Relaxed point defects in AgInW2O8 (P2/c)

Each is one defect in a periodic cell, named by the atoms that it adds and removes. Nearby atoms may have rearranged, and its site needn't be the most stable one. Unless it was free, the lattice is the bulk crystal's, which may come from another functional.

W in place of one O atom (Ag8In8O63W17, charge +4), loosely relaxed in r2SCAN:
96
Lattice="0.1492 5.8404 -10.0766 -0.1492 5.8404 10.0766 10.2703 5.8404 -0.0025" pbc="T T T"
W 7.692 9.779 -8.822
O 8.78 10.944 -8.168
O 3.742 8.093 -7.829
O 6.479 9.319 -7.318
Ag 1.042 5.516 -6.555
In 5.163 10.543 -6.287
W 2.788 7.819 -6.226
O 8.997 12.604 -5.796
O 3.795 6.486 -5.549
O 8.476 9.308 -5.354
O 3.604 9.334 -5.344
O 6.396 8.161 -4.791
O 1.445 8.373 -4.78
O 6.293 10.945 -4.523
O 1.595 5.032 -4.377
W 7.596 9.773 -3.801
W 2.756 3.899 -3.745
In 5.175 6.867 -3.731
W 2.605 9.852 -3.624
Ag 10.274 12.576 -3.635
O 4.054 5.076 -3.056
O 8.708 10.926 -3.141
O 3.948 10.925 -3.017
O 3.66 8.105 -2.892
O 8.525 8.209 -2.851
O 8.611 14.014 -2.798
O 1.796 3.404 -2.221
O 6.479 9.316 -2.232
O 1.7 9.327 -2.127
O 6.357 6.541 -1.959
O 6.352 12.374 -2
O 1.495 6.564 -1.871
Ag 0.022 4.721 -1.341
In 5.201 4.685 -1.282
W 7.635 7.708 -1.28
W 7.625 13.539 -1.264
W 2.665 7.674 -1.24
In 5.194 10.602 -1.226
Ag 10.245 16.416 -1.155
O 3.95 6.507 -0.581
O 8.823 6.625 -0.625
O 8.755 12.426 -0.567
O 3.97 12.375 -0.516
O 3.716 3.542 -0.284
O 3.863 9.284 -0.28
O 8.607 9.339 -0.337
O 8.485 15.143 -0.288
O 6.413 14.006 0.208
O 1.694 2.277 0.25
O 1.795 8.168 0.336
O 6.628 8.126 0.362
O 6.214 5.091 0.544
O 1.433 5.039 0.562
O 1.614 10.884 0.559
O 6.384 10.933 0.57
W 2.581 3.895 1.148
Ag 0.033 0.88 1.229
In 5.103 6.899 1.159
W 2.738 9.752 1.248
W 7.724 9.839 1.186
Ag 10.24 12.883 1.239
In 5.131 12.757 1.272
O 8.809 10.995 1.887
O 4.001 10.929 1.984
O 3.752 4.993 2.05
O 8.391 14.03 2.209
O 3.839 8.139 2.259
O 8.817 8.367 2.378
O 1.34 3.205 2.665
O 1.791 9.345 2.83
O 6.635 9.313 2.843
O 6.3 6.513 2.985
O 1.51 6.636 3.076
O 6.18 12.379 3.089
W 7.383 7.733 3.716
W 0.046 2.265 3.781
W 2.657 7.729 3.791
In 5.122 10.568 3.778
Ag 10.204 10.952 3.816
W 7.472 13.59 3.776
O 3.918 6.523 4.496
O 8.592 12.471 4.486
O 8.751 9.179 4.848
O 3.775 9.33 4.784
O 6.482 8.092 5.265
O 1.728 8.178 5.344
O 6.347 10.87 5.531
O 1.372 5.146 5.712
In 5.028 6.873 6.311
W 7.643 9.783 6.323
Ag 10.158 12.881 6.306
O 8.71 10.946 7.011
O 3.706 8.132 7.31
O 6.448 9.352 7.778
O 1.413 6.503 8.103
W 2.513 7.636 8.802

W in place of one O atom (Ag8In8O63W17, charge +6), loosely relaxed in r2SCAN:
96
Lattice="0.1492 5.8404 -10.0766 -0.1492 5.8404 10.0766 10.2703 5.8404 -0.0025" pbc="T T T"
W 7.669 9.746 -8.835
O 8.816 10.842 -8.118
O 3.644 8.024 -7.822
O 6.436 9.277 -7.342
Ag 0.102 4.591 -6.327
In 5.177 10.544 -6.288
W 2.884 7.786 -6.188
O 9.232 12.627 -5.96
O 3.816 6.458 -5.497
O 8.457 9.316 -5.382
O 3.611 9.312 -5.343
O 1.433 8.391 -4.853
O 6.379 8.166 -4.791
O 1.624 5.028 -4.507
O 6.282 10.943 -4.518
W 2.761 3.924 -3.778
W 7.576 9.776 -3.797
In 5.175 6.897 -3.686
Ag 0.065 6.725 -3.623
W 2.578 9.875 -3.618
O 8.705 10.938 -3.187
O 4.058 5.104 -3.067
O 3.926 10.945 -3.028
O 3.643 8.149 -2.887
O 8.525 8.206 -2.87
O 8.632 14.001 -2.796
O 1.798 3.441 -2.254
O 6.48 9.321 -2.23
O 1.666 9.369 -2.13
O 6.373 6.538 -1.953
O 6.346 12.385 -2.007
O 1.51 6.61 -1.853
Ag 0.038 4.754 -1.392
In 5.195 4.708 -1.286
W 7.66 7.709 -1.295
W 7.637 13.521 -1.266
W 2.668 7.725 -1.216
In 5.167 10.614 -1.249
Ag 10.261 16.437 -1.106
O 3.959 6.559 -0.572
O 8.841 6.634 -0.616
O 8.744 12.397 -0.561
O 3.95 12.404 -0.506
O 8.63 9.368 -0.384
O 3.718 3.579 -0.292
O 3.808 9.361 -0.281
O 8.484 15.129 -0.286
O 6.418 14 0.212
O 1.685 2.331 0.265
O 6.66 8.143 0.362
O 1.773 8.234 0.35
O 1.452 5.116 0.527
O 6.379 10.937 0.547
O 6.23 5.106 0.551
O 1.557 10.991 0.753
W 2.564 3.943 1.113
W 7.729 9.854 1.121
In 5.124 6.924 1.155
Ag 10.24 12.895 1.234
Ag -0.019 0.914 1.264
W 2.705 9.793 1.288
In 5.135 12.733 1.26
O 8.806 10.972 1.898
O 4.015 10.932 2.013
O 3.755 4.963 2.067
O 8.364 13.992 2.215
O 3.889 8.171 2.267
O 8.916 8.351 2.284
O 1.307 3.356 2.707
O 6.719 9.251 2.837
O 1.82 9.317 2.866
O 6.393 6.484 2.98
O 1.566 6.62 3.052
O 6.154 12.347 3.094
W 0.01 2.489 3.736
W 7.448 7.711 3.701
W 2.695 7.716 3.784
In 5.147 10.518 3.77
Ag 10.192 11.065 3.815
W 7.436 13.564 3.777
O 3.977 6.513 4.477
O 8.562 12.473 4.518
O 8.838 9.196 4.824
O 3.842 9.286 4.814
O 6.613 8.006 5.274
O 1.761 8.168 5.333
O 6.397 10.81 5.501
O 1.361 5.165 5.69
In 5.012 6.892 6.312
Ag -0.088 7.07 6.323
W 7.664 9.777 6.369
O 8.727 10.953 7.025
O 3.708 8.15 7.324
O 6.462 9.369 7.782
O 1.404 6.53 8.127
W 2.509 7.671 8.8

W in place of one O atom (Ag8In8O63W17, charge +8), loosely relaxed in r2SCAN:
96
Lattice="0.1492 5.8404 -10.0766 -0.1492 5.8404 10.0766 10.2703 5.8404 -0.0025" pbc="T T T"
W 7.732 9.812 -8.828
O 8.847 10.935 -8.101
O 3.78 7.959 -7.933
O 6.468 9.347 -7.325
W 3.126 7.73 -6.299
Ag 10.357 10.359 -6.26
In 5.212 10.607 -6.264
O 1.417 7.083 -5.986
O 9.245 12.874 -5.716
O 4.085 6.468 -5.535
O 3.637 9.195 -5.358
O 8.408 9.438 -5.354
O 6.33 8.232 -4.816
O 1.136 9.464 -4.706
O 1.614 4.974 -4.455
O 6.217 10.995 -4.442
W 7.54 9.822 -3.763
W 2.798 3.929 -3.736
In 5.309 6.831 -3.68
Ag 10.277 12.512 -3.644
W 2.605 9.589 -3.493
O 3.703 10.945 -3.152
O 8.651 10.96 -3.085
O 4.057 5.143 -3.028
O 3.583 8.11 -2.934
O 8.447 8.236 -2.862
O 8.648 14.106 -2.851
O 1.808 3.445 -2.217
O 6.373 9.317 -2.232
O 1.655 9.396 -2.004
O 6.349 12.462 -2.016
O 6.325 6.551 -1.877
O 1.478 6.676 -1.885
Ag 0.048 4.753 -1.385
W 7.637 7.727 -1.265
In 5.107 10.657 -1.304
W 7.661 13.59 -1.296
In 5.159 4.695 -1.218
W 2.615 7.687 -1.052
Ag 10.281 16.516 -1.114
O 8.816 6.629 -0.64
O 8.766 12.453 -0.617
O 3.917 6.532 -0.499
O 3.942 12.372 -0.541
O 8.626 9.369 -0.385
O 3.689 3.56 -0.251
O 3.755 9.341 -0.301
O 8.527 15.186 -0.289
O 6.468 14.057 0.191
O 1.671 2.325 0.291
O 6.681 8.149 0.415
O 1.444 5.147 0.525
O 1.741 8.151 0.467
O 6.361 10.939 0.469
O 6.248 5.137 0.581
O 1.567 10.943 0.753
W 2.521 3.967 1.149
W 7.706 9.892 1.091
Ag 10.238 6.783 1.221
In 5.158 6.914 1.212
In 5.237 12.712 1.164
W 2.736 9.803 1.336
Ag 10.172 12.903 1.253
O 8.773 11.043 1.836
O 4.029 10.946 2.026
O 3.753 4.955 2.086
O 8.395 14.084 2.242
O 3.898 8.167 2.28
O 9.04 8.455 2.408
O 1.402 3.35 2.769
O 6.742 9.304 2.808
O 1.832 9.307 2.898
O 6.465 6.527 3.037
O 6.233 12.369 3.038
O 1.596 6.543 3.171
W 7.465 7.801 3.726
W 2.702 7.723 3.811
In 5.188 10.509 3.773
Ag 10.062 11.288 3.781
W 7.398 13.65 3.771
W 0.004 2.734 3.906
O 4.013 6.54 4.488
O 8.562 12.648 4.599
O 8.775 9.474 4.731
O 3.871 9.288 4.846
O 6.618 8.147 5.271
O 1.795 8.142 5.376
O 6.389 10.916 5.522
In 5.038 6.997 6.294
Ag -0.094 7.164 6.317
W 7.654 9.887 6.413
O 8.735 11.062 7.041
O 3.722 8.174 7.367
O 6.468 9.46 7.802
O 1.398 6.557 8.059
W 2.481 7.681 8.816

W in place of one O atom (Ag8In8O63W17, charge -2), loosely relaxed in r2SCAN:
96
Lattice="0.1492 5.8404 -10.0766 -0.1492 5.8404 10.0766 10.2703 5.8404 -0.0025" pbc="T T T"
W 7.745 9.818 -8.876
O 8.859 10.998 -8.248
O 4.065 8.207 -7.644
O 6.657 9.421 -7.307
O 1.671 6.575 -6.896
Ag 10.176 10.645 -6.378
In 5.236 10.58 -6.315
W 2.976 7.741 -6.152
O 8.823 12.441 -5.635
O 8.647 9.349 -5.322
O 3.854 9.464 -5.229
O 6.584 8.194 -4.827
O 1.88 8.232 -4.651
O 1.588 5.05 -4.604
O 6.389 10.973 -4.524
In 4.855 7.003 -4.077
W 2.862 3.861 -3.847
Ag 0.139 6.88 -3.822
W 7.652 9.799 -3.789
W 2.668 9.822 -3.693
O 4.044 5.047 -3.074
O 8.795 10.928 -3.121
O 3.967 11.02 -3.021
O 8.522 8.207 -2.856
O 8.598 13.97 -2.824
O 3.845 8.311 -2.631
O 1.799 3.49 -2.221
O 6.517 9.418 -2.243
O 6.249 6.617 -2.086
O 1.706 9.349 -2.15
O 1.59 6.64 -1.95
O 6.351 12.408 -1.993
Ag 0.073 4.751 -1.34
In 5.149 4.803 -1.284
W 7.519 7.701 -1.341
W 7.645 13.537 -1.278
W 2.663 7.785 -1.185
In 5.08 10.592 -1.244
Ag 0.026 10.651 -1.171
O 8.663 6.585 -0.656
O 8.769 12.398 -0.591
O 3.973 12.463 -0.577
O 3.947 6.59 -0.501
O 8.541 9.295 -0.349
O 8.55 15.131 -0.323
O 3.805 3.538 -0.24
O 3.735 9.424 -0.167
O 6.453 8.163 0.238
O 6.509 13.997 0.27
O 1.792 2.36 0.369
O 1.68 8.189 0.351
O 6.301 5.129 0.497
O 6.323 10.95 0.51
O 1.501 5.079 0.589
O 1.311 10.839 0.753
W 7.624 9.784 1.176
In 5.106 12.774 1.232
Ag 0.026 1.137 1.308
W 2.616 3.96 1.31
In 5.073 6.951 1.276
Ag 10.23 12.755 1.267
W 2.559 9.794 1.384
O 8.753 10.894 1.899
O 3.923 5.128 2
O 3.802 11.167 1.954
O 8.507 8.185 2.183
O 8.566 14.138 2.216
O 3.609 8.111 2.251
O 6.477 9.33 2.726
O 1.697 3.425 2.803
O 6.258 6.585 3.038
O 1.541 9.195 3.026
O 6.383 12.484 2.979
O 1.418 6.413 3.138
W 7.56 7.738 3.74
Ag -0.049 4.66 3.815
W 2.524 7.582 3.817
In 5.378 10.664 3.833
W 2.746 10.938 3.844
W 7.622 13.623 3.767
O 8.75 12.475 4.434
O 3.872 6.477 4.501
O 3.773 9.134 4.671
O 8.474 9.292 4.707
O 6.415 8.185 5.286
O 1.662 8.082 5.384
O 1.366 5.114 5.726
O 6.421 11.005 5.666
In 5.052 6.901 6.272
W 7.594 9.773 6.322
Ag 10.142 12.785 6.364
O 8.812 10.828 6.987
O 3.693 8.16 7.254
O 6.424 9.372 7.842
O 1.362 6.639 8.231
W 2.51 7.802 8.824

W in place of one O atom (Ag8In8O63W17, charge +3, atomic moments summing to 0.9 μB), loosely relaxed in r2SCAN:
96
Lattice="0.1492 5.8404 -10.0766 -0.1492 5.8404 10.0766 10.2703 5.8404 -0.0025" pbc="T T T"
W 7.707 9.778 -8.823
O 8.793 10.928 -8.149
O 3.753 8.085 -7.85
O 6.491 9.32 -7.319
Ag 1.091 5.487 -6.598
W 2.795 7.797 -6.264
W 0.247 8.035 -6.33
In 5.169 10.544 -6.287
O 9.008 12.653 -5.752
O 3.816 6.473 -5.537
O 8.485 9.309 -5.351
O 3.65 9.32 -5.34
O 6.406 8.164 -4.789
O 1.486 8.344 -4.813
O 6.301 10.945 -4.516
O 1.574 5.023 -4.382
W 7.596 9.764 -3.798
W 2.742 3.899 -3.746
In 5.172 6.856 -3.744
W 2.637 9.836 -3.653
Ag 10.255 12.576 -3.63
O 8.708 10.911 -3.124
O 4.028 5.071 -3.049
O 3.959 10.922 -3.017
O 3.687 8.1 -2.888
O 8.518 8.198 -2.843
O 8.598 14.044 -2.816
O 1.784 3.413 -2.218
O 1.72 9.307 -2.154
O 6.476 9.311 -2.231
O 6.351 6.528 -1.96
O 6.351 12.375 -2
O 1.507 6.554 -1.899
In 5.172 4.665 -1.269
W 2.671 7.662 -1.255
W 7.621 7.692 -1.272
Ag 10.285 10.554 -1.335
W 7.623 13.552 -1.278
In 5.197 10.601 -1.223
Ag 10.257 16.416 -1.185
O 3.958 6.504 -0.585
O 8.812 6.618 -0.607
O 8.764 12.437 -0.595
O 3.966 12.374 -0.511
O 3.716 3.524 -0.259
O 3.867 9.274 -0.287
O 8.594 9.328 -0.328
O 8.499 15.143 -0.291
O 6.43 13.995 0.212
O 1.684 2.324 0.269
O 1.797 8.148 0.32
O 6.601 8.115 0.351
O 1.452 5.079 0.533
O 6.243 5.087 0.534
O 1.617 10.844 0.524
O 6.377 10.92 0.573
Ag 0.093 0.879 1.23
W 2.556 3.934 1.197
In 5.103 6.865 1.179
W 2.743 9.73 1.236
W 7.719 9.818 1.202
Ag 10.24 12.864 1.238
In 5.135 12.752 1.265
O 8.797 10.991 1.882
O 3.807 5.033 2.023
O 3.989 10.92 1.979
O 8.402 14.022 2.211
O 3.833 8.124 2.255
O 8.767 8.345 2.374
O 1.429 3.397 2.73
O 1.78 9.309 2.81
O 6.59 9.314 2.835
O 6.313 6.516 3.004
O 1.511 6.614 3.081
O 6.185 12.381 3.084
W 7.385 7.761 3.733
W 2.651 7.716 3.79
In 5.103 10.579 3.783
Ag 10.18 10.944 3.846
W 7.474 13.592 3.776
O 3.918 6.521 4.502
O 8.589 12.474 4.497
O 3.757 9.326 4.778
O 8.625 9.288 4.81
O 6.452 8.109 5.277
O 1.718 8.167 5.341
O 6.292 10.906 5.552
O 1.39 5.137 5.72
In 5.023 6.879 6.316
W 7.614 9.818 6.318
Ag 10.164 12.875 6.321
O 8.69 10.97 7.018
O 3.694 8.133 7.317
O 6.419 9.345 7.789
O 1.406 6.538 8.135
W 2.518 7.667 8.831

W in place of one O atom (Ag8In8O63W17, charge +1, atomic moments summing to 1 μB), loosely relaxed in r2SCAN:
96
Lattice="0.1492 5.8404 -10.0766 -0.1492 5.8404 10.0766 10.2703 5.8404 -0.0025" pbc="T T T"
W 7.744 9.786 -8.837
Ag 0.978 6.63 -8.376
O 8.855 10.894 -8.129
O 3.807 8.158 -7.858
O 6.55 9.334 -7.327
Ag 0.403 5.063 -6.331
W 2.701 7.771 -6.27
In 5.153 10.505 -6.304
O 8.956 12.697 -5.762
O 3.814 6.422 -5.554
O 8.543 9.316 -5.365
O 3.722 9.312 -5.303
O 6.458 8.176 -4.806
O 1.546 8.399 -4.781
O 6.336 10.946 -4.548
O 1.533 4.995 -4.356
W 2.746 3.904 -3.756
In 5.137 6.88 -3.826
W 7.616 9.773 -3.813
W 2.645 9.828 -3.707
Ag 10.269 12.637 -3.645
O 4.009 5.079 -3.058
O 8.741 10.917 -3.148
O 3.987 10.917 -3.036
O 3.725 8.108 -2.863
O 8.53 8.203 -2.85
O 8.574 14.053 -2.832
O 6.492 9.344 -2.257
O 1.788 3.421 -2.215
O 1.744 9.304 -2.167
O 6.325 6.555 -2.014
O 6.349 12.38 -2.004
O 1.52 6.549 -1.916
Ag 0.026 4.707 -1.313
In 5.17 4.712 -1.276
W 2.678 7.672 -1.275
W 7.612 7.685 -1.286
W 7.619 13.553 -1.283
In 5.181 10.597 -1.228
Ag 10.256 16.46 -1.218
O 3.965 6.516 -0.591
O 8.769 6.588 -0.634
O 8.773 12.429 -0.631
O 3.972 12.383 -0.521
O 3.767 3.529 -0.275
O 3.855 9.269 -0.284
O 8.567 9.318 -0.343
O 8.532 15.13 -0.302
O 6.467 13.976 0.232
O 1.716 2.366 0.278
O 1.79 8.129 0.31
O 6.559 8.11 0.315
O 6.316 5.102 0.505
O 1.58 10.797 0.503
O 1.476 5.073 0.557
O 6.349 10.916 0.566
W 2.609 3.95 1.239
In 5.095 6.855 1.193
W 2.721 9.695 1.247
W 7.693 9.793 1.199
Ag 10.249 12.813 1.215
In 5.097 12.785 1.275
O 8.769 10.981 1.861
O 3.902 5.109 1.987
O 3.95 10.917 1.956
O 8.448 14.011 2.203
O 3.818 8.134 2.255
O 8.659 8.313 2.327
O 1.55 3.535 2.805
O 1.748 9.272 2.798
O 6.519 9.34 2.816
O 6.271 6.505 3.012
O 1.498 6.596 3.081
O 6.208 12.393 3.068
W 0.069 2.28 3.726
W 7.343 7.777 3.718
W 2.631 7.704 3.793
In 5.05 10.61 3.774
Ag 10.172 10.924 3.845
W 7.499 13.589 3.754
O 3.902 6.52 4.495
O 8.613 12.47 4.485
O 3.728 9.319 4.764
O 8.561 9.323 4.785
O 6.397 8.141 5.298
O 1.691 8.161 5.335
O 6.249 10.921 5.546
O 1.409 5.186 5.74
In 5.023 6.862 6.302
W 7.563 9.814 6.301
Ag 10.161 12.856 6.346
O 8.655 10.962 6.993
O 3.686 8.13 7.289
O 6.4 9.352 7.81
O 1.409 6.564 8.168
W 2.534 7.702 8.833

W in place of one O atom (Ag8In8O63W17, charge +5, atomic moments summing to 0.9 μB), loosely relaxed in r2SCAN:
96
Lattice="0.1492 5.8404 -10.0766 -0.1492 5.8404 10.0766 10.2703 5.8404 -0.0025" pbc="T T T"
W 7.689 9.775 -8.82
O 8.795 10.928 -8.165
O 3.694 8.02 -7.822
O 6.456 9.308 -7.326
Ag 1.029 5.528 -6.562
In 5.168 10.556 -6.288
W 2.88 7.783 -6.205
O 9.039 12.612 -5.841
O 3.854 6.474 -5.517
O 8.458 9.313 -5.367
O 3.608 9.309 -5.344
O 6.38 8.157 -4.791
O 1.452 8.356 -4.826
O 6.283 10.947 -4.52
O 1.635 5.063 -4.39
W 7.592 9.775 -3.808
W 2.766 3.906 -3.739
In 5.2 6.87 -3.681
W 2.588 9.849 -3.619
Ag 10.287 12.578 -3.646
O 8.705 10.931 -3.155
O 4.071 5.074 -3.043
O 3.932 10.92 -3.024
O 3.643 8.102 -2.894
O 8.52 8.205 -2.868
O 8.618 14.004 -2.801
O 1.798 3.413 -2.222
O 6.475 9.306 -2.236
O 1.678 9.329 -2.131
O 6.349 12.375 -2
O 6.364 6.526 -1.934
O 1.483 6.574 -1.86
Ag 10.289 10.573 -1.37
In 5.194 4.667 -1.26
W 7.644 7.71 -1.291
W 7.629 13.533 -1.266
W 2.657 7.679 -1.231
In 5.185 10.597 -1.243
Ag 10.251 16.41 -1.139
O 3.939 6.511 -0.572
O 8.835 6.625 -0.647
O 8.747 12.42 -0.555
O 3.96 12.373 -0.514
O 8.621 9.344 -0.354
O 3.693 3.547 -0.266
O 3.849 9.299 -0.282
O 8.478 15.142 -0.288
O 6.403 14.015 0.199
O 1.679 2.276 0.267
O 1.786 8.19 0.341
O 6.647 8.13 0.363
O 1.409 5.061 0.556
O 6.207 5.097 0.56
O 1.599 10.919 0.621
O 6.387 10.928 0.55
W 2.534 3.903 1.145
In 5.107 6.917 1.146
Ag 10.239 6.74 1.182
W 7.729 9.841 1.159
Ag 10.232 12.902 1.247
W 2.734 9.763 1.255
In 5.156 12.727 1.25
O 8.81 10.983 1.89
O 4.012 10.926 1.995
O 3.715 4.949 2.078
O 8.373 14.024 2.208
O 3.85 8.147 2.261
O 8.845 8.356 2.347
O 1.313 3.226 2.701
O 6.662 9.292 2.833
O 1.804 9.352 2.844
O 6.308 6.507 2.98
O 1.517 6.65 3.073
O 6.17 12.369 3.086
W 7.379 7.726 3.708
W 0 2.34 3.776
W 2.664 7.736 3.795
In 5.147 10.542 3.776
Ag 10.199 10.992 3.807
W 7.457 13.588 3.778
O 3.925 6.523 4.495
O 8.578 12.473 4.494
O 8.781 9.174 4.832
O 3.797 9.325 4.798
O 6.51 8.068 5.265
O 1.739 8.188 5.35
O 6.372 10.852 5.523
O 1.36 5.136 5.699
In 5.017 6.875 6.316
W 7.65 9.778 6.34
Ag 10.166 12.888 6.304
O 8.72 10.942 7.015
O 3.71 8.136 7.328
O 6.456 9.36 7.777
O 1.41 6.509 8.106
W 2.507 7.641 8.808

W in place of one O atom (Ag8In8O63W17, charge +7, atomic moments summing to 0.9 μB), loosely relaxed in r2SCAN:
96
Lattice="0.1492 5.8404 -10.0766 -0.1492 5.8404 10.0766 10.2703 5.8404 -0.0025" pbc="T T T"
W 7.728 9.806 -8.83
O 8.851 10.926 -8.112
O 3.851 7.991 -7.938
O 6.482 9.35 -7.317
W 3.11 7.771 -6.332
Ag 10.354 10.433 -6.272
In 5.21 10.609 -6.264
O 1.41 7.079 -6.083
O 9.184 12.837 -5.776
O 4.058 6.489 -5.555
O 3.645 9.213 -5.346
O 8.426 9.431 -5.347
O 6.342 8.23 -4.813
O 1.154 9.496 -4.687
O 1.604 4.996 -4.447
O 6.223 10.992 -4.444
W 7.548 9.821 -3.761
W 2.778 3.934 -3.736
In 5.285 6.833 -3.7
Ag 10.291 12.534 -3.656
W 2.616 9.593 -3.505
O 3.71 10.954 -3.139
O 8.651 10.967 -3.087
O 4.045 5.142 -3.034
O 3.586 8.1 -2.937
O 8.452 8.238 -2.855
O 8.648 14.098 -2.837
O 1.802 3.449 -2.214
O 6.378 9.319 -2.231
O 1.672 9.374 -2
O 6.35 12.448 -2.004
O 6.319 6.549 -1.899
O 1.477 6.655 -1.865
Ag 0.038 4.751 -1.373
W 7.624 7.719 -1.264
In 5.117 10.65 -1.287
W 7.666 13.58 -1.292
In 5.155 4.693 -1.23
W 2.609 7.69 -1.06
Ag 0.016 10.666 -1.115
O 8.802 6.618 -0.643
O 8.772 12.444 -0.61
O 3.924 6.539 -0.513
O 3.95 12.371 -0.537
O 8.624 9.349 -0.372
O 3.693 3.557 -0.256
O 3.768 9.339 -0.287
O 8.532 15.174 -0.285
O 6.477 14.044 0.203
O 1.686 2.329 0.295
O 6.66 8.135 0.403
O 1.447 5.145 0.541
O 1.746 8.153 0.468
O 6.371 10.915 0.491
O 6.257 5.128 0.564
O 1.57 10.942 0.732
W 7.725 9.861 1.124
W 2.535 3.977 1.171
Ag 10.239 6.793 1.222
In 5.141 6.902 1.212
In 5.253 12.692 1.171
W 2.735 9.807 1.336
Ag 10.178 12.907 1.258
O 8.784 11.035 1.841
O 4.023 10.956 2.027
O 3.793 4.995 2.063
O 8.404 14.078 2.247
O 3.893 8.176 2.284
O 8.932 8.417 2.389
O 1.515 3.341 2.77
O 6.702 9.312 2.816
O 1.826 9.324 2.898
O 6.416 6.516 3.028
O 6.246 12.367 3.051
O 1.604 6.569 3.15
W 7.439 7.783 3.717
W 2.707 7.738 3.815
In 5.178 10.523 3.781
Ag 10.094 11.293 3.764
W 7.414 13.647 3.778
W -0.017 2.752 3.902
O 3.996 6.543 4.503
O 8.573 12.636 4.604
O 3.854 9.301 4.844
O 8.76 9.464 4.766
O 6.605 8.148 5.288
O 1.778 8.156 5.374
O 6.372 10.921 5.537
In 5.046 6.996 6.303
Ag 10.175 12.972 6.327
W 7.644 9.877 6.405
O 8.723 11.047 7.051
O 3.722 8.18 7.365
O 6.459 9.438 7.807
O 1.402 6.568 8.066
W 2.494 7.686 8.824

W in place of one O atom (Ag8In8O63W17, charge -1, atomic moments summing to 0.9 μB), loosely relaxed in r2SCAN:
96
Lattice="0.1492 5.8404 -10.0766 -0.1492 5.8404 10.0766 10.2703 5.8404 -0.0025" pbc="T T T"
W 7.752 9.806 -8.864
O 8.871 10.976 -8.229
O 4.019 8.196 -7.682
O 6.642 9.394 -7.311
O 1.634 6.563 -6.949
In 5.234 10.562 -6.308
Ag 10.156 10.631 -6.329
W 2.892 7.766 -6.187
W 2.907 5.186 -6.149
O 8.828 12.437 -5.624
O 8.613 9.326 -5.325
O 3.864 9.407 -5.243
O 6.543 8.156 -4.828
O 1.844 8.232 -4.647
O 1.596 5.108 -4.535
O 6.374 10.961 -4.522
In 4.867 6.929 -4.086
W 2.841 3.878 -3.791
Ag 0.116 6.889 -3.783
W 7.633 9.784 -3.783
W 2.671 9.81 -3.705
O 8.773 10.914 -3.12
O 4.039 5.049 -3.023
O 3.978 10.993 -3.036
O 8.513 8.189 -2.866
O 8.6 13.974 -2.828
O 3.833 8.237 -2.68
O 1.78 3.493 -2.204
O 6.503 9.399 -2.247
O 6.237 6.603 -2.101
O 1.745 9.362 -2.144
O 6.353 12.404 -1.988
O 1.573 6.643 -1.907
W 7.511 7.684 -1.352
Ag 0.051 4.749 -1.328
In 5.17 4.785 -1.261
In 5.109 10.609 -1.251
W 7.649 13.543 -1.279
W 2.684 7.771 -1.184
Ag 0.029 10.641 -1.174
O 8.648 6.561 -0.666
O 3.964 12.446 -0.558
O 8.774 12.404 -0.595
O 3.951 6.588 -0.48
O 8.538 9.276 -0.364
O 8.555 15.131 -0.318
O 3.796 3.533 -0.234
O 3.762 9.432 -0.177
O 6.453 8.148 0.228
O 1.769 2.359 0.349
O 6.508 14.004 0.258
O 1.716 8.228 0.361
O 6.306 5.127 0.519
O 6.33 10.946 0.512
O 1.508 5.088 0.587
O 1.383 10.883 0.72
Ag -0.013 1.125 1.249
W 7.631 9.769 1.162
In 5.121 12.79 1.236
Ag 10.23 12.772 1.239
W 2.615 3.959 1.302
In 5.089 6.945 1.292
W 2.599 9.82 1.361
O 8.759 10.877 1.888
O 3.901 5.13 2.025
O 3.868 11.127 2.008
O 8.502 8.171 2.179
O 8.552 14.115 2.217
O 3.641 8.154 2.268
O 6.473 9.295 2.702
O 1.645 3.414 2.775
O 1.62 9.338 3.045
O 6.374 12.452 2.975
O 1.408 6.535 3.112
O 6.258 6.563 3.053
W 7.564 7.725 3.741
Ag -0.052 4.701 3.794
W 2.557 7.631 3.818
In 5.432 10.627 3.813
W 7.602 13.603 3.767
O 8.737 12.462 4.434
O 3.866 6.518 4.514
O 3.788 9.253 4.689
O 8.472 9.291 4.7
O 6.409 8.184 5.278
O 1.674 8.146 5.373
O 1.397 5.107 5.68
O 6.411 11.001 5.665
In 5.066 6.906 6.288
W 7.603 9.769 6.316
Ag 10.153 12.784 6.339
O 8.812 10.833 6.978
O 3.682 8.154 7.264
O 6.43 9.366 7.838
O 1.363 6.63 8.202
W 2.508 7.778 8.831
